Relaxed structures: Cd2CrAl3O8

Shear strain was applied to Cd2CrAl3O8 between [11-20] and [0001]. The strain is the decrease of the right angle between them, in hundredths of a radian. Indices refer to the conventional cell of the ordered crystal (R-3m). On the cubic axes of the simpler crystal in which Al and Cr aren't told apart, [0001] is of the type <111> and [11-20] is of the type <110>. Only the atoms relaxed in the strained cells.

Cd2CrAl3O8 (R-3m), spin-polarized, relaxed in HSE06 (VASP):
{"group": "R-3m", "cell": {"a": 5.914, "c": 14.859}, "sites": [["Al", "9d", 0, 0.5, 0.5], ["Cd", "6c", 0, 0, 0.3724], ["Cr", "3a", 0, 0, 0], ["O", "6c", 0, 0, 0.2299], ["O", "18h", 0.0497, 0.5248, 0.7604]]}

Cd2CrAl3O8 (R-3m), +1.12% shear strain between [11-20] and [0001], spin-polarized, relaxed in HSE06 (VASP):
{"group": "P-1", "cell": {"a": 5.914, "b": 5.914, "c": 5.989, "alpha": 89.74, "beta": 60.71, "gamma": 60.0}, "sites": [["Al", "1b", 0, 0, 0.5], ["Al", "1f", 0.5, 0, 0.5], ["Al", "1h", 0.5, 0.5, 0.5], ["Cd", "2i", 0.2534, 0.3742, 0.1172], ["Cr", "1a", 0, 0, 0], ["O", "2i", 0.0467, 0.7633, 0.719], ["O", "2i", 0.0472, 0.1895, 0.7173], ["O", "2i", 0.4587, 0.7712, 0.3103], ["O", "2i", 0.4699, 0.7644, 0.7205]]}

Cd2CrAl3O8 (R-3m), +1.12% shear strain between [11-20] and [0001], spin-polarized, relaxed in PBEsol (Quantum ESPRESSO):
{"group": "P-1", "cell": {"a": 5.913, "b": 5.913, "c": 5.99, "alpha": 89.74, "beta": 60.73, "gamma": 60.0}, "sites": [["Al", "1b", 0, 0, 0.5], ["Al", "1f", 0.5, 0, 0.5], ["Al", "1h", 0.5, 0.5, 0.5], ["Cd", "2i", 0.2544, 0.3738, 0.1154], ["Cr", "1a", 0, 0, 0], ["O", "2i", 0.0459, 0.7633, 0.72], ["O", "2i", 0.0463, 0.1903, 0.7184], ["O", "2i", 0.4586, 0.7713, 0.3104], ["O", "2i", 0.4696, 0.7646, 0.7216]]}

Cd2CrAl3O8 (R-3m), +1.12% shear strain between [11-20] and [0001], spin-polarized, relaxed in r2SCAN (VASP):
{"group": "P-1", "cell": {"a": 5.911, "b": 5.911, "c": 6.001, "alpha": 89.73, "beta": 60.8, "gamma": 60.0}, "sites": [["Al", "1b", 0, 0, 0.5], ["Al", "1f", 0.5, 0, 0.5], ["Al", "1h", 0.5, 0.5, 0.5], ["Cd", "2i", 0.255, 0.3735, 0.1145], ["Cr", "1a", 0, 0, 0], ["O", "2i", 0.0473, 0.7625, 0.7177], ["O", "2i", 0.0477, 0.1897, 0.7161], ["O", "2i", 0.4577, 0.7717, 0.3117], ["O", "2i", 0.4714, 0.7637, 0.7193]]}

Cd2CrAl3O8 (R-3m), +2.25% shear strain between [11-20] and [0001], spin-polarized, relaxed in HSE06 (VASP):
{"group": "P-1", "cell": {"a": 5.914, "b": 5.914, "c": 5.961, "alpha": 89.47, "beta": 60.87, "gamma": 60.0}, "sites": [["Al", "1b", 0, 0, 0.5], ["Al", "1f", 0.5, 0, 0.5], ["Al", "1h", 0.5, 0.5, 0.5], ["Cd", "2i", 0.2516, 0.3761, 0.1171], ["Cr", "1a", 0, 0, 0], ["O", "2i", 0.0479, 0.7621, 0.7191], ["O", "2i", 0.0488, 0.1891, 0.7157], ["O", "2i", 0.4577, 0.7722, 0.3103], ["O", "2i", 0.4688, 0.7644, 0.7221]]}

Cd2CrAl3O8 (R-3m), +2.25% shear strain between [11-20] and [0001], spin-polarized, relaxed in PBEsol (Quantum ESPRESSO):
{"group": "P-1", "cell": {"a": 5.913, "b": 5.913, "c": 5.963, "alpha": 60.89, "beta": 89.47, "gamma": 60.0}, "sites": [["Al", "1b", 0, 0, 0.5], ["Al", "1g", 0, 0.5, 0.5], ["Al", "1h", 0.5, 0.5, 0.5], ["Cd", "2i", 0.3757, 0.2526, 0.1153], ["Cr", "1a", 0, 0, 0], ["O", "2i", 0.1899, 0.048, 0.7167], ["O", "2i", 0.2275, 0.5426, 0.6897], ["O", "2i", 0.2355, 0.5316, 0.2767], ["O", "2i", 0.2379, 0.9529, 0.2799]]}

Cd2CrAl3O8 (R-3m), +2.25% shear strain between [11-20] and [0001], spin-polarized, relaxed in r2SCAN (VASP):
{"group": "P-1", "cell": {"a": 5.911, "b": 5.911, "c": 5.973, "alpha": 60.96, "beta": 89.47, "gamma": 60.0}, "sites": [["Al", "1b", 0, 0, 0.5], ["Al", "1g", 0, 0.5, 0.5], ["Al", "1h", 0.5, 0.5, 0.5], ["Cd", "2i", 0.3755, 0.2531, 0.1144], ["Cr", "1a", 0, 0, 0], ["O", "2i", 0.1893, 0.0494, 0.7144], ["O", "2i", 0.2271, 0.5434, 0.6884], ["O", "2i", 0.2364, 0.5297, 0.2791], ["O", "2i", 0.2388, 0.9515, 0.2822]]}

Cd2CrAl3O8 (R-3m), +3.38% shear strain between [11-20] and [0001], spin-polarized, relaxed in HSE06 (VASP):
{"group": "P-1", "cell": {"a": 5.915, "b": 5.915, "c": 5.934, "alpha": 89.2, "beta": 61.03, "gamma": 60.01}, "sites": [["Al", "1b", 0, 0, 0.5], ["Al", "1f", 0.5, 0, 0.5], ["Al", "1h", 0.5, 0.5, 0.5], ["Cd", "2i", 0.2499, 0.3779, 0.117], ["Cr", "1a", 0, 0, 0], ["O", "2i", 0.049, 0.761, 0.7192], ["O", "2i", 0.0503, 0.1888, 0.7142], ["O", "2i", 0.4566, 0.7732, 0.3102], ["O", "2i", 0.4677, 0.7643, 0.7236]]}

Cd2CrAl3O8 (R-3m), +3.38% shear strain between [11-20] and [0001], spin-polarized, relaxed in PBEsol (Quantum ESPRESSO):
{"group": "P-1", "cell": {"a": 5.913, "b": 5.913, "c": 5.935, "alpha": 89.2, "beta": 61.05, "gamma": 60.01}, "sites": [["Al", "1b", 0, 0, 0.5], ["Al", "1f", 0.5, 0, 0.5], ["Al", "1h", 0.5, 0.5, 0.5], ["Cd", "2i", 0.2507, 0.3777, 0.1152], ["Cr", "1a", 0, 0, 0], ["O", "2i", 0.0483, 0.7608, 0.7203], ["O", "2i", 0.0496, 0.1895, 0.7151], ["O", "2i", 0.4562, 0.7736, 0.3103], ["O", "2i", 0.4673, 0.7644, 0.7249]]}

Cd2CrAl3O8 (R-3m), +3.38% shear strain between [11-20] and [0001], spin-polarized, relaxed in r2SCAN (VASP):
{"group": "P-1", "cell": {"a": 5.911, "b": 5.911, "c": 5.946, "alpha": 89.19, "beta": 61.12, "gamma": 60.01}, "sites": [["Al", "1b", 0, 0, 0.5], ["Al", "1f", 0.5, 0, 0.5], ["Al", "1h", 0.5, 0.5, 0.5], ["Cd", "2i", 0.2512, 0.3775, 0.1142], ["Cr", "1a", 0, 0, 0], ["O", "2i", 0.0497, 0.76, 0.718], ["O", "2i", 0.0511, 0.1889, 0.7128], ["O", "2i", 0.4554, 0.774, 0.3116], ["O", "2i", 0.4693, 0.7634, 0.7225]]}
